Relaxed surfaces of HfNiAl (P-62m)

Miller indices refer to the conventional cell with roughly a = 6.8 Å, c = 3.4 Å. A slab's termination, or an adsorbate's site, needn't be the most stable one. Unless it was free, the lattice is the bulk crystal's, which may come from another functional.

A (0001) slab (9 Al, 9 Hf and 9 Ni atoms), relaxed in RPBE with the first 9 atoms held:
27
Lattice="6.9271 0 0 -3.4635 5.999 0 0 0 23.7263" pbc="T T F"
Ni 0 0 10.991
Hf 4.105 0 10.991
Hf 1.411 2.444 10.991
Hf -2.052 3.555 10.991
Al 1.737 0 12.736
Al -0.868 1.504 12.736
Ni 3.464 2 12.736
Ni 0 3.999 12.736
Al 2.595 4.495 12.736
Ni 0 0 7.444
Hf 4.144 0 7.609
Hf 1.392 2.41 7.609
Hf -2.072 3.589 7.609
Ni 3.464 2 9.141
Ni 0 3.999 9.141
Al 1.71 0 9.208
Al -0.855 1.481 9.208
Al 2.609 4.518 9.208
Ni 0 0 14.523
Hf 4.117 0 14.509
Hf 1.405 2.434 14.509
Hf -2.058 3.565 14.509
Ni 3.464 2 16.125
Ni 0 3.999 16.125
Al 1.784 0 16.229
Al -0.892 1.545 16.229
Al 2.572 4.454 16.229

A (0001) slab with F added as an adsorbate (9 Al, 1 F, 9 Hf and 9 Ni atoms), relaxed in RPBE with the first 18 atoms held:
28
Lattice="6.9271 0 0 -3.4635 5.999 0 0 0 23.7263" pbc="T T F"
Al 1.784 0 6.248
Al -0.892 1.545 6.248
Al 2.572 4.454 6.248
Ni 3.464 2 6.351
Ni 0 3.999 6.351
Ni 0 0 7.954
Hf 4.117 0 7.967
Hf 1.405 2.434 7.967
Hf -2.058 3.565 7.967
Al 1.737 0 9.741
Al -0.868 1.504 9.741
Ni 3.464 2 9.741
Ni 0 3.999 9.741
Al 2.595 4.495 9.741
Ni 0 0 11.486
Hf 4.105 0 11.486
Hf 1.411 2.444 11.486
Hf -2.052 3.555 11.486
Al 1.768 0 13.265
Al 6.044 1.485 13.252
Ni 3.464 2.006 13.325
Ni 0.001 3.993 13.325
Al 2.58 4.514 13.252
Hf 1.386 2.41 14.812
Hf 4.85 3.589 14.812
Ni 0.015 0 14.95
Hf 4.164 0 15.062
F 3.805 0 16.969

A (0001) slab with F added as an adsorbate (9 Al, 1 F, 9 Hf and 9 Ni atoms), relaxed in RPBE with the first 18 atoms held:
28
Lattice="6.9271 0 0 -3.4635 5.999 0 0 0 23.7263" pbc="T T F"
Al 1.784 0 6.248
Al -0.892 1.545 6.248
Al 2.572 4.454 6.248
Ni 3.464 2 6.351
Ni 0 3.999 6.351
Ni 0 0 7.954
Hf 4.117 0 7.967
Hf 1.405 2.434 7.967
Hf -2.058 3.565 7.967
Al 1.737 0 9.741
Al -0.868 1.504 9.741
Ni 3.464 2 9.741
Ni 0 3.999 9.741
Al 2.595 4.495 9.741
Ni 0 0 11.486
Hf 4.105 0 11.486
Hf 1.411 2.444 11.486
Hf -2.052 3.555 11.486
Ni 3.463 1.999 13.115
Al -0.841 1.51 13.268
Al 2.576 4.517 13.268
Al -1.735 5.97 13.269
Ni 0 3.999 13.42
Hf 4.128 0.091 14.896
Hf 1.475 2.38 14.893
Hf 4.785 3.528 14.896
Ni 0 0 15.006
F 3.466 1.992 16.163
